Relaxed structures from a DFT study of Hf(NMe2)4 adsorbed on bare wurtzite ZnO(10-10)

They can include metastable forms and reference structures, such as a clean host or a free molecule. Learned potentials proposed many of the starting structures, and made any amorphous part.

A slab (8 C, 24 H, 1 Hf, 4 N, 88 O and 88 Zn atoms), relaxed in r2SCAN+rVV10 with the first 88 atoms held:
213
Lattice="14.2002 0 0 -4.99 12.9838 0 0 0 33" pbc="T T F"
O 3.46 1.016 5
O 9.461 2.196 5
O 1.262 3.377 5
O 7.263 4.557 5
O -0.936 5.737 5
O 5.065 6.918 5
O 11.066 8.098 5
O 2.867 9.278 5
O 8.868 10.459 5
O 0.668 11.639 5
O 6.67 12.819 5
Zn 12.986 1.065 5.344
Zn 4.787 2.246 5.344
Zn 10.788 3.426 5.344
Zn 2.588 4.606 5.344
Zn 8.589 5.787 5.344
Zn 0.39 6.967 5.344
Zn 6.391 8.148 5.344
Zn -1.808 9.328 5.344
Zn 4.193 10.508 5.344
Zn -4.006 11.688 5.344
Zn 1.995 12.869 5.344
Zn 10.117 0.603 5.815
Zn 1.917 1.783 5.815
Zn 7.918 2.964 5.815
Zn -0.281 4.144 5.815
Zn 5.72 5.324 5.815
Zn -2.479 6.505 5.815
Zn 3.522 7.685 5.815
Zn 9.523 8.865 5.815
Zn 1.324 10.046 5.815
Zn 7.325 11.226 5.815
Zn -0.875 12.406 5.815
O 0.483 0.443 5.964
O 6.484 1.623 5.964
O 12.485 2.803 5.964
O 4.286 3.984 5.964
O 10.287 5.164 5.964
O 2.088 6.344 5.964
O 8.089 7.525 5.964
O -0.11 8.705 5.964
O 5.891 9.885 5.964
O -2.308 11.066 5.964
O 3.693 12.246 5.964
O 10.58 1.04 7.765
O 2.381 2.22 7.765
O 8.382 3.401 7.765
O 0.182 4.581 7.765
O 6.184 5.761 7.765
O -2.016 6.942 7.765
O 3.985 8.122 7.765
O 9.986 9.303 7.765
O 1.787 10.483 7.765
O 7.788 11.663 7.765
O -0.411 12.844 7.765
Zn 0.013 0.011 7.878
Zn 6.014 1.191 7.878
Zn 12.015 2.372 7.878
Zn 3.816 3.552 7.878
Zn 9.817 4.732 7.878
Zn 1.617 5.912 7.878
Zn 7.619 7.093 7.878
Zn -0.581 8.273 7.878
Zn 5.42 9.454 7.878
Zn -2.779 10.634 7.878
Zn 3.222 11.814 7.878
Zn 3.03 0.621 8.675
Zn 9.03 1.801 8.675
Zn 0.831 2.982 8.675
Zn 6.832 4.162 8.675
Zn -1.367 5.343 8.675
Zn 4.634 6.523 8.675
Zn 10.635 7.703 8.675
Zn 2.436 8.883 8.675
Zn 8.437 10.064 8.675
Zn 0.238 11.244 8.675
Zn 6.239 12.425 8.675
O 7.588 0.453 8.758
O -0.611 1.634 8.758
O 5.39 2.814 8.758
O 11.391 3.994 8.758
O 3.191 5.175 8.758
O 9.192 6.355 8.758
O 0.993 7.535 8.758
O 6.994 8.716 8.758
O -1.205 9.896 8.758
O 4.796 11.076 8.758
O -3.403 12.257 8.758
O 9.494 2.26 10.541
O 6.729 12.857 10.533
Zn 7.074 0.017 10.588
O 3.516 1.012 10.572
Zn 13.155 1.223 10.642
O 1.307 3.373 10.566
Zn 10.946 3.603 10.645
O 7.289 4.59 10.568
Zn 2.76 4.718 10.646
O -0.919 5.748 10.562
Zn 8.733 5.953 10.648
O 5.073 6.965 10.56
Zn 0.541 7.086 10.638
O 11.064 8.127 10.564
Zn 6.517 8.312 10.645
O 2.856 9.309 10.561
Zn -1.68 9.469 10.636
O 8.845 10.512 10.587
Zn 4.319 10.601 10.589
O 0.695 11.633 10.562
Zn -3.878 11.833 10.645
Zn 4.957 2.357 10.658
Zn 10.167 0.64 11.388
Zn 7.929 2.971 11.436
Zn -0.255 4.144 11.448
Zn 5.709 5.348 11.432
Zn 9.503 8.89 11.445
O 3.724 12.293 11.402
Zn 1.937 1.749 11.452
O 12.491 2.82 11.548
O 2.086 6.309 11.536
Zn -2.465 6.529 11.459
Zn 3.47 7.691 11.463
O -0.155 8.665 11.523
Zn 1.262 9.993 11.511
O -2.332 11.066 11.543
Zn 7.29 11.28 11.517
Zn -0.86 12.354 11.493
O 0.47 0.441 11.586
O 6.529 1.591 11.612
O 4.319 3.962 11.566
O 10.283 5.192 11.565
O 8.067 7.552 11.555
O 5.863 9.927 11.564
Zn 3.166 11.753 13.122
O 10.549 1.015 13.272
O 3.988 8.123 13.319
O 1.761 10.466 13.348
O 2.396 2.189 13.373
O 8.381 3.363 13.374
O 0.208 4.581 13.362
O 6.19 5.786 13.353
O -1.982 6.971 13.37
O 9.981 9.327 13.363
O -0.383 12.813 13.368
Zn 14.149 0.002 13.53
Zn 6.057 1.109 13.518
Zn 11.988 2.36 13.468
Zn 3.857 3.505 13.519
Zn 9.811 4.748 13.504
Zn 1.649 5.947 13.507
Zn 7.607 7.157 13.509
Zn -0.495 8.334 13.51
Zn 5.387 9.479 13.454
Zn -2.716 10.631 13.504
O 7.615 11.716 13.463
Zn 6.681 4.056 13.936
Zn -1.503 5.21 13.943
Zn 4.463 6.401 13.948
Zn 10.504 7.576 13.95
Zn 2.89 0.423 13.956
Zn 8.899 1.641 13.963
Zn 0.686 2.825 13.957
Zn 8.305 9.999 13.964
O 13.532 1.625 14.335
O 5.447 2.737 14.312
O 11.366 3.974 14.297
O 3.194 5.112 14.307
O 9.155 6.357 14.299
O 1.057 7.565 14.274
O 6.952 8.775 14.303
Zn 2.443 8.864 14.347
O -1.167 9.92 14.303
O -3.471 12.214 14.298
O 4.513 11.018 14.363
Zn 0.229 11.197 14.414
Zn 6.006 12.405 14.352
O 7.72 0.228 14.479
H 6.071 1.025 15.913
H 5.285 9.409 15.875
H 9.493 1.888 15.974
Hf 3.271 11.663 16.024
H 4.435 0.396 16.12
H 11.254 1.824 16.146
H 4.582 7.809 16.075
N 3.16 9.404 16.192
N 0.969 11.878 16.178
N 5.296 12.892 16.175
C 5.485 0.269 16.43
C 4.514 8.86 16.408
C 10.321 1.345 16.465
H 1.273 8.524 16.676
H 0.26 10.01 16.919
H 6.227 11.157 16.963
H 7.232 12.614 17.027
C 2.271 8.628 17.095
C 6.205 12.238 17.132
H 2.655 7.606 17.189
C 0.248 11.06 17.179
H -0.807 11.358 17.214
H 5.511 0.494 17.502
H 10.189 1.545 17.535
H 4.776 8.851 17.472
H 7.807 0.752 17.619
H 2.203 9.064 18.095
N 3.343 11.732 18.066
H 0.679 11.188 18.179
H 5.887 12.406 18.168
C 8.022 0.1 18.479
H 4.018 9.936 18.914
H 8.855 0.569 19.024
H 7.137 0.14 19.132
C 3.711 10.937 19.208
H 4.544 11.39 19.768
H 2.873 10.835 19.916

A slab (8 C, 24 H, 1 Hf, 4 N, 88 O and 88 Zn atoms), relaxed in r2SCAN+rVV10 with the first 88 atoms held:
213
Lattice="14.2002 0 0 -4.99 12.9838 0 0 0 33" pbc="T T F"
O 3.46 1.016 5
O 9.461 2.196 5
O 1.262 3.377 5
O 7.263 4.557 5
O -0.936 5.737 5
O 5.065 6.918 5
O 11.066 8.098 5
O 2.867 9.278 5
O 8.868 10.459 5
O 0.668 11.639 5
O 6.67 12.819 5
Zn 12.986 1.065 5.344
Zn 4.787 2.246 5.344
Zn 10.788 3.426 5.344
Zn 2.588 4.606 5.344
Zn 8.589 5.787 5.344
Zn 0.39 6.967 5.344
Zn 6.391 8.148 5.344
Zn -1.808 9.328 5.344
Zn 4.193 10.508 5.344
Zn -4.006 11.688 5.344
Zn 1.995 12.869 5.344
Zn 10.117 0.603 5.815
Zn 1.917 1.783 5.815
Zn 7.918 2.964 5.815
Zn -0.281 4.144 5.815
Zn 5.72 5.324 5.815
Zn -2.479 6.505 5.815
Zn 3.522 7.685 5.815
Zn 9.523 8.865 5.815
Zn 1.324 10.046 5.815
Zn 7.325 11.226 5.815
Zn -0.875 12.406 5.815
O 0.483 0.443 5.964
O 6.484 1.623 5.964
O 12.485 2.803 5.964
O 4.286 3.984 5.964
O 10.287 5.164 5.964
O 2.088 6.344 5.964
O 8.089 7.525 5.964
O -0.11 8.705 5.964
O 5.891 9.885 5.964
O -2.308 11.066 5.964
O 3.693 12.246 5.964
O 10.58 1.04 7.765
O 2.381 2.22 7.765
O 8.382 3.401 7.765
O 0.182 4.581 7.765
O 6.184 5.761 7.765
O -2.016 6.942 7.765
O 3.985 8.122 7.765
O 9.986 9.303 7.765
O 1.787 10.483 7.765
O 7.788 11.663 7.765
O -0.411 12.844 7.765
Zn 0.013 0.011 7.878
Zn 6.014 1.191 7.878
Zn 12.015 2.372 7.878
Zn 3.816 3.552 7.878
Zn 9.817 4.732 7.878
Zn 1.617 5.912 7.878
Zn 7.619 7.093 7.878
Zn -0.581 8.273 7.878
Zn 5.42 9.454 7.878
Zn -2.779 10.634 7.878
Zn 3.222 11.814 7.878
Zn 3.03 0.621 8.675
Zn 9.03 1.801 8.675
Zn 0.831 2.982 8.675
Zn 6.832 4.162 8.675
Zn -1.367 5.343 8.675
Zn 4.634 6.523 8.675
Zn 10.635 7.703 8.675
Zn 2.436 8.883 8.675
Zn 8.437 10.064 8.675
Zn 0.238 11.244 8.675
Zn 6.239 12.425 8.675
O 7.588 0.453 8.758
O -0.611 1.634 8.758
O 5.39 2.814 8.758
O 11.391 3.994 8.758
O 3.191 5.175 8.758
O 9.192 6.355 8.758
O 0.993 7.535 8.758
O 6.994 8.716 8.758
O -1.205 9.896 8.758
O 4.796 11.076 8.758
O -3.403 12.257 8.758
O -3.116 8.123 10.547
O 0.707 11.679 10.54
Zn 7.135 0.041 10.639
O 3.489 1.044 10.56
Zn 13.141 1.2 10.643
O 9.494 2.209 10.561
Zn 4.927 2.401 10.643
O 1.284 3.414 10.561
Zn 10.945 3.555 10.641
O 7.283 4.588 10.557
Zn 2.727 4.763 10.646
O -0.925 5.777 10.559
Zn 8.732 5.934 10.64
O 5.08 6.956 10.561
Zn 0.52 7.113 10.637
Zn 6.537 8.296 10.642
O 2.868 9.322 10.572
Zn -1.674 9.445 10.613
O 8.91 10.455 10.574
Zn 4.331 10.65 10.641
Zn -3.862 11.813 10.634
O 6.705 12.836 10.563
Zn 10.117 0.587 11.441
Zn 1.912 1.787 11.429
Zn 7.933 2.978 11.438
Zn -0.292 4.162 11.442
Zn 5.722 5.339 11.443
Zn 3.504 7.694 11.431
Zn 7.339 11.211 11.44
Zn -0.86 12.395 11.434
O 6.49 1.647 11.542
O 10.272 5.144 11.53
Zn 11.675 6.506 11.463
O 8.075 7.528 11.546
Zn 9.54 8.826 11.505
Zn 1.306 10.091 11.479
O -2.291 11.05 11.537
O 0.494 0.434 11.551
O 12.498 2.799 11.556
O 4.281 4.006 11.555
O 2.068 6.362 11.566
O -0.114 8.734 11.551
O 5.884 9.898 11.553
O 3.681 12.247 11.564
O 2.37 2.247 13.345
O -2.027 6.957 13.309
O 3.974 8.131 13.349
O -0.402 12.812 13.307
O 10.579 1.015 13.357
O 8.392 3.408 13.355
O 0.175 4.596 13.364
O 6.201 5.771 13.357
Zn -0.59 8.256 13.414
O 10.026 9.271 13.389
O 1.709 10.506 13.394
Zn -2.773 10.63 13.409
O 7.802 11.642 13.365
Zn 6.002 1.195 13.462
Zn 12.021 2.354 13.5
Zn 3.807 3.588 13.501
Zn 9.831 4.78 13.492
Zn 1.604 5.943 13.518
Zn 7.682 7.098 13.508
Zn 5.43 9.455 13.497
Zn 3.199 11.814 13.503
Zn -4.948 12.973 13.498
Zn 2.928 0.524 13.931
Zn 2.291 8.78 13.949
Zn 8.88 1.662 13.955
Zn 0.657 2.848 13.954
Zn 6.684 4.018 13.952
Zn -1.547 5.229 13.953
Zn 4.505 6.396 13.959
Zn 8.319 9.889 13.967
Zn 6.091 12.253 13.959
O 7.542 0.438 14.321
O 13.572 1.579 14.321
O 5.35 2.789 14.303
O 11.361 3.949 14.296
O 3.159 5.186 14.327
O 9.232 6.378 14.291
O 0.946 7.562 14.334
O 6.966 8.685 14.318
O 4.745 11.042 14.319
O -3.358 12.228 14.271
Zn 10.635 7.656 14.423
Zn 0.209 11.283 14.359
O -1.266 9.814 14.454
H -0.917 6.852 15.819
H 9.673 10.442 15.926
H 5.051 0.729 16.095
H 3.409 0.006 16.199
H 11.863 5.79 16.158
N -2.732 7.893 16.243
N -0.007 11.579 16.308
C -1.831 6.738 16.417
Hf -1.509 9.821 16.505
H 1.079 8.178 16.584
H -4.588 12.073 16.585
H 1.967 12.297 16.64
C -0.544 12.923 16.56
H 1.793 10.54 16.721
C 9.818 11.027 16.843
C 1.306 11.486 16.968
H 9.895 6.739 17.089
H 9.616 8.479 17.105
C 10.38 7.713 17.225
N -3.034 10.847 17.335
H -1.51 6.647 17.461
H 4.41 0.151 17.637
H 9.075 10.69 17.58
C 0.868 8.217 17.658
N -0.362 8.933 17.926
H 0.806 7.173 18.002
H 1.203 11.531 18.061
H 1.726 8.677 18.169
H 10.762 7.766 18.254
H -3.036 12.652 18.434
C -2.824 11.582 18.567
H -1.786 11.498 18.903
C -0.703 8.875 19.333
H -3.47 11.212 19.376
H -1.674 9.336 19.527
H -0.762 7.833 19.682
H 0.046 9.383 19.959

A slab (88 O and 88 Zn atoms), relaxed in r2SCAN+rVV10 with the first 88 atoms held:
176
Lattice="14.2002 0 0 -4.99 12.9838 0 0 0 26" pbc="T T F"
O 3.46 1.016 5
O 9.461 2.196 5
O 1.262 3.377 5
O 7.263 4.557 5
O -0.936 5.737 5
O 5.065 6.918 5
O 11.066 8.098 5
O 2.867 9.278 5
O 8.868 10.459 5
O 0.668 11.639 5
O 6.67 12.819 5
Zn 12.986 1.065 5.344
Zn 4.787 2.246 5.344
Zn 10.788 3.426 5.344
Zn 2.588 4.606 5.344
Zn 8.589 5.787 5.344
Zn 0.39 6.967 5.344
Zn 6.391 8.148 5.344
Zn -1.808 9.328 5.344
Zn 4.193 10.508 5.344
Zn -4.006 11.688 5.344
Zn 1.995 12.869 5.344
Zn 10.117 0.603 5.815
Zn 1.917 1.783 5.815
Zn 7.918 2.964 5.815
Zn -0.281 4.144 5.815
Zn 5.72 5.324 5.815
Zn -2.479 6.505 5.815
Zn 3.522 7.685 5.815
Zn 9.523 8.865 5.815
Zn 1.324 10.046 5.815
Zn 7.325 11.226 5.815
Zn -0.875 12.406 5.815
O 0.483 0.443 5.964
O 6.484 1.623 5.964
O 12.485 2.803 5.964
O 4.286 3.984 5.964
O 10.287 5.164 5.964
O 2.088 6.344 5.964
O 8.089 7.525 5.964
O -0.11 8.705 5.964
O 5.891 9.885 5.964
O -2.308 11.066 5.964
O 3.693 12.246 5.964
O 10.58 1.04 7.765
O 2.381 2.22 7.765
O 8.382 3.401 7.765
O 0.182 4.581 7.765
O 6.184 5.761 7.765
O -2.016 6.942 7.765
O 3.985 8.122 7.765
O 9.986 9.303 7.765
O 1.787 10.483 7.765
O 7.788 11.663 7.765
O -0.411 12.844 7.765
Zn 0.013 0.011 7.878
Zn 6.014 1.191 7.878
Zn 12.015 2.372 7.878
Zn 3.816 3.552 7.878
Zn 9.817 4.732 7.878
Zn 1.617 5.912 7.878
Zn 7.619 7.093 7.878
Zn -0.581 8.273 7.878
Zn 5.42 9.454 7.878
Zn -2.779 10.634 7.878
Zn 3.222 11.814 7.878
Zn 3.03 0.621 8.675
Zn 9.03 1.801 8.675
Zn 0.831 2.982 8.675
Zn 6.832 4.162 8.675
Zn -1.367 5.343 8.675
Zn 4.634 6.523 8.675
Zn 10.635 7.703 8.675
Zn 2.436 8.883 8.675
Zn 8.437 10.064 8.675
Zn 0.238 11.244 8.675
Zn 6.239 12.425 8.675
O 7.588 0.453 8.758
O -0.611 1.634 8.758
O 5.39 2.814 8.758
O 11.391 3.994 8.758
O 3.191 5.175 8.758
O 9.192 6.355 8.758
O 0.993 7.535 8.758
O 6.994 8.716 8.758
O -1.205 9.896 8.758
O 4.796 11.076 8.758
O -3.403 12.257 8.758
Zn 7.131 0.029 10.642
O 3.487 1.045 10.559
Zn 13.132 1.21 10.642
O 9.488 2.225 10.559
Zn 4.933 2.39 10.642
O 1.289 3.406 10.559
Zn 10.934 3.57 10.642
O 7.29 4.586 10.559
Zn 2.735 4.751 10.642
O -0.909 5.767 10.559
Zn 8.735 5.931 10.642
O 5.092 6.947 10.559
Zn 0.536 7.111 10.642
O -3.108 8.127 10.559
Zn 6.537 8.292 10.642
O 2.893 9.307 10.559
Zn -1.662 9.472 10.642
O 8.894 10.488 10.559
Zn 4.339 10.652 10.642
O 0.695 11.668 10.559
Zn -3.86 11.833 10.642
O 6.696 12.849 10.559
Zn 10.112 0.603 11.44
Zn 1.913 1.783 11.44
Zn 7.914 2.963 11.44
Zn -0.285 4.144 11.44
Zn 5.716 5.324 11.44
Zn -2.483 6.505 11.44
Zn 3.518 7.685 11.44
Zn 9.518 8.866 11.44
Zn 1.32 10.046 11.44
Zn 7.32 11.226 11.44
Zn -0.879 12.406 11.44
O 0.481 0.449 11.552
O 6.482 1.629 11.552
O 12.483 2.809 11.552
O 4.284 3.99 11.552
O 10.285 5.17 11.552
O 2.086 6.35 11.552
O 8.086 7.531 11.552
O -0.113 8.711 11.552
O 5.888 9.892 11.552
O -2.311 11.072 11.552
O 3.69 12.252 11.552
O 10.579 1.037 13.353
O 2.38 2.217 13.353
O 8.381 3.398 13.352
O 0.181 4.578 13.353
O 6.182 5.758 13.353
O -2.017 6.939 13.353
O 3.984 8.118 13.353
O 9.985 9.3 13.353
O 1.786 10.48 13.352
O 7.786 11.661 13.353
O -0.413 12.841 13.353
Zn 0.013 0.014 13.501
Zn 6.015 1.195 13.501
Zn 12.016 2.374 13.501
Zn 3.817 3.555 13.501
Zn 9.818 4.735 13.501
Zn 1.618 5.916 13.501
Zn 7.619 7.096 13.501
Zn -0.58 8.277 13.501
Zn 5.422 9.456 13.501
Zn -2.778 10.637 13.501
Zn 3.223 11.818 13.501
Zn 2.879 0.479 13.972
Zn 8.88 1.659 13.972
Zn 0.682 2.84 13.972
Zn 6.683 4.02 13.972
Zn -1.517 5.2 13.972
Zn 4.484 6.38 13.972
Zn 10.485 7.561 13.972
Zn 2.286 8.742 13.971
Zn 8.287 9.922 13.972
Zn 0.087 11.102 13.972
Zn 6.088 12.282 13.972
O 7.557 0.427 14.318
O 13.558 1.607 14.318
O 5.359 2.788 14.318
O 11.36 3.967 14.317
O 3.16 5.147 14.317
O 9.161 6.328 14.317
O 0.963 7.509 14.317
O 6.963 8.689 14.318
O -1.236 9.869 14.317
O 4.765 11.049 14.317
O -3.435 12.23 14.317
